Relaxed crystal structures

Tb5Ga3 (I4/mcm), relaxed in r2SCAN:
{"group": "I4/mcm", "cell": {"a": 7.64, "c": 14.151}, "sites": [["Tb", "4c", 0, 0, 0], ["Tb", "16l", 0.1712, 0.6712, 0.1474], ["Ga", "4a", 0, 0, 0.25], ["Ga", "8h", 0.3796, 0.8796, 0]]}

Tb3Os (Pnma), relaxed in r2SCAN:
{"group": "Pnma", "cell": {"a": 7.368, "b": 9.092, "c": 6.366}, "sites": [["Tb", "4c", 0.043, 0.25, 0.87], ["Tb", "8d", 0.1739, 0.0641, 0.33], ["Os", "4c", 0.8852, 0.25, 0.4636]]}

Tb6Co2Ga (Immm), relaxed in r2SCAN:
{"group": "Immm", "cell": {"a": 9.369, "b": 9.56, "c": 9.85}, "sites": [["Tb", "8n", 0.2852, 0.1834, 0], ["Tb", "8m", 0.3004, 0, 0.3182], ["Tb", "8l", 0, 0.2039, 0.229], ["Co", "4j", 0.5, 0, 0.1104], ["Co", "4g", 0, 0.3806, 0], ["Ga", "2c", 0.5, 0.5, 0], ["Ga", "2a", 0, 0, 0]]}

Tb6OsIr (P21/m), relaxed in r2SCAN:
{"group": "P2_1/m", "cell": {"a": 7.311, "b": 9.162, "c": 6.4, "beta": 89.99}, "sites": [["Tb", "2e", 0.0387, 0.25, 0.8718], ["Tb", "2e", 0.5411, 0.25, 0.6314], ["Tb", "4f", 0.1734, 0.063, 0.329], ["Tb", "4f", 0.6755, 0.0645, 0.1763], ["Os", "2e", 0.8845, 0.25, 0.4624], ["Ir", "2e", 0.3855, 0.25, 0.0398]]}

Tb5OsIr (Cc), relaxed in r2SCAN:
{"group": "Cc", "cell": {"a": 15.661, "b": 6.476, "c": 7.25, "beta": 96.96}, "sites": [["Tb", "4a", 0.093, 0.1181, 0.422], ["Tb", "4a", 0.9099, 0.8828, 0.5914], ["Tb", "4a", 0.2175, 0.5662, 0.3246], ["Tb", "4a", 0.7797, 0.4303, 0.6877], ["Tb", "4a", 0, 0.574, 0.2571], ["Os", "4a", 0.1076, 0.2814, 0.0793], ["Ir", "4a", 0.8889, 0.7163, 0.9321]]}

Tb3Os (I-42m), no spin, relaxed in r2SCAN:
{"group": "I-42m", "cell": {"a": 11.6, "c": 6.158}, "sites": [["Tb", "8f", 0.3575, 0, 0], ["Tb", "8i", 0.0955, 0.0955, 0.2638], ["Tb", "8i", 0.2044, 0.2044, 0.6973], ["Os", "8g", 0.289, 0, 0.5]]}

Tb3Os (P42/n), no spin, relaxed in r2SCAN:
{"group": "P4_2/n", "origin": 2, "cell": {"a": 11.563, "c": 6.259}, "sites": [["Tb", "8g", 0.1659, 0.6154, 0.6913], ["Tb", "8g", 0.1194, 0.3076, 0.5264], ["Tb", "8g", 0.0941, 0.5292, 0.1977], ["Os", "8g", 0.0479, 0.3118, 0.0152]]}

Tb3Os (P42/nbc), no spin, relaxed in r2SCAN:
{"group": "P4_2/nbc", "origin": 2, "cell": {"a": 11.747, "c": 5.904}, "sites": [["Tb", "8j", 0.8486, 0.8486, 0.25], ["Tb", "8j", 0.0482, 0.0482, 0.25], ["Tb", "8i", 0.8879, 0.25, 0.5], ["Os", "8h", 0.9627, 0.25, 0]]}

Tb6OsPt (I222), relaxed in r2SCAN:
{"group": "I222", "cell": {"a": 11.608, "b": 11.772, "c": 6.174}, "sites": [["Tb", "4e", 0.3556, 0, 0], ["Tb", "4g", 0, 0.3601, 0], ["Tb", "8k", 0.0964, 0.0924, 0.2547], ["Tb", "8k", 0.2083, 0.2003, 0.6908], ["Os", "4f", 0.2928, 0, 0.5], ["Pt", "4h", 0.5, 0.7916, 0]]}

Tb8CoGa3 (P63mc), relaxed in r2SCAN:
{"group": "P6_3mc", "cell": {"a": 10.006, "c": 6.938}, "sites": [["Tb", "6c", 0.1723, 0.8277, 0.7], ["Tb", "6c", 0.537, 0.463, 0.5002], ["Tb", "2a", 0, 0, -0.0197], ["Tb", "2b", "1/3", "2/3", 0.3812], ["Ga", "6c", 0.1639, 0.8361, 0.2509], ["Co", "2b", "1/3", "2/3", 0.767]]}

Tb6OsPt (P21/m), relaxed in r2SCAN:
{"group": "P2_1/m", "cell": {"a": 7.248, "b": 9.302, "c": 6.438, "beta": 90.02}, "sites": [["Tb", "2e", 0.0312, 0.25, 0.8719], ["Tb", "2e", 0.5405, 0.25, 0.6297], ["Tb", "4f", 0.1731, 0.061, 0.3295], ["Tb", "4f", 0.6801, 0.0642, 0.1816], ["Os", "2e", 0.8851, 0.25, 0.4598], ["Pt", "2e", 0.3866, 0.25, 0.0462]]}

Tb6IrGa (I222), relaxed in r2SCAN:
{"group": "I222", "cell": {"a": 11.008, "b": 12.729, "c": 6.172}, "sites": [["Tb", "4e", 0.3485, 0, 0], ["Tb", "4g", 0, 0.3689, 0], ["Tb", "8k", 0.0921, 0.0996, 0.2568], ["Tb", "8k", 0.2129, 0.1929, 0.7222], ["Ir", "4f", 0.2841, 0, 0.5], ["Ga", "4h", 0.5, 0.799, 0]]}

Tb3Ga (I-42m), no spin, relaxed in r2SCAN:
{"group": "I-42m", "cell": {"a": 12.145, "c": 6.126}, "sites": [["Tb", "8f", 0.3563, 0, 0], ["Tb", "8i", 0.0923, 0.0923, 0.2513], ["Tb", "8i", 0.2034, 0.2034, 0.7113], ["Ga", "8g", 0.2965, 0, 0.5]]}

Tb7OsPt (Cc), relaxed in r2SCAN:
{"group": "Cc", "cell": {"a": 22.022, "b": 6.439, "c": 7.175, "beta": 95.2}, "sites": [["Tb", "4a", 0, 0.0955, 0.25], ["Tb", "4a", 0.0623, 0.5795, 0.1241], ["Tb", "4a", 0.9269, 0.4149, 0.8648], ["Tb", "4a", 0.1322, 0.1148, 0.0034], ["Tb", "4a", 0.8572, 0.8935, 0.989], ["Tb", "4a", 0.2167, 0.5631, 0.1582], ["Tb", "4a", 0.7646, 0.4274, 0.8226], ["Os", "4a", 0.1384, 0.7142, 0.8497], ["Pt", "4a", 0.8455, 0.3027, 0.1372]]}

Tb6OsIr (I222), no spin, relaxed in r2SCAN:
{"group": "I222", "cell": {"a": 11.586, "b": 11.598, "c": 6.19}, "sites": [["Tb", "4e", 0.3573, 0, 0], ["Tb", "4g", 0, 0.3579, 0], ["Tb", "8k", 0.0964, 0.0943, 0.2601], ["Tb", "8k", 0.2046, 0.2029, 0.6946], ["Os", "4f", 0.291, 0, 0.5], ["Ir", "4h", 0.5, 0.7901, 0]]}

Tb3Ga2 (I4/mcm), relaxed in r2SCAN:
{"group": "I4/mcm", "cell": {"a": 11.657, "c": 14.847}, "sites": [["Tb", "32m", 0.0679, 0.2017, 0.1352], ["Tb", "8h", 0.1669, 0.6669, 0], ["Tb", "8g", 0, 0.5, 0.1481], ["Ga", "16l", 0.1784, 0.6784, 0.2014], ["Ga", "8h", 0.6163, 0.1163, 0], ["Ga", "4c", 0, 0, 0], ["Ga", "4a", 0, 0, 0.25]]}

Tb6OsIr (P21/m), relaxed in PBEsol:
{"group": "P2_1/m", "cell": {"a": 7.23, "b": 9.104, "c": 6.262, "beta": 89.98}, "sites": [["Tb", "2e", 0.0345, 0.25, 0.8705], ["Tb", "2e", 0.5384, 0.25, 0.6327], ["Tb", "4f", 0.176, 0.0619, 0.3326], ["Tb", "4f", 0.6774, 0.0631, 0.1716], ["Os", "2e", 0.8835, 0.25, 0.4535], ["Ir", "2e", 0.3833, 0.25, 0.0471]]}

Tb6OsIr (Pmc21), relaxed in r2SCAN:
{"group": "Pmc2_1", "cell": {"a": 9.177, "b": 6.398, "c": 7.305}, "sites": [["Tb", "2a", 0, 0.6208, 0.04], ["Tb", "2b", 0.5, 0.8821, 0.9595], ["Tb", "4c", 0.1837, 0.0743, 0.1747], ["Tb", "4c", 0.6883, 0.4218, 0.8262], ["Os", "2a", 0, 0.2142, 0.8852], ["Ir", "2b", 0.5, 0.2922, 0.115]]}

Tb6OsIr (Amm2), relaxed in r2SCAN:
{"group": "Amm2", "cell": {"a": 9.049, "b": 3.958, "c": 11.969}, "sites": [["Tb", "2a", 0, 0, 0.424], ["Tb", "2b", 0.5, 0, 0.5769], ["Tb", "4c", 0.1804, 0, 0.1436], ["Tb", "4c", 0.3157, 0, 0.8568], ["Os", "2a", 0, 0, 0.7588], ["Ir", "2b", 0.5, 0, 0.2446]]}
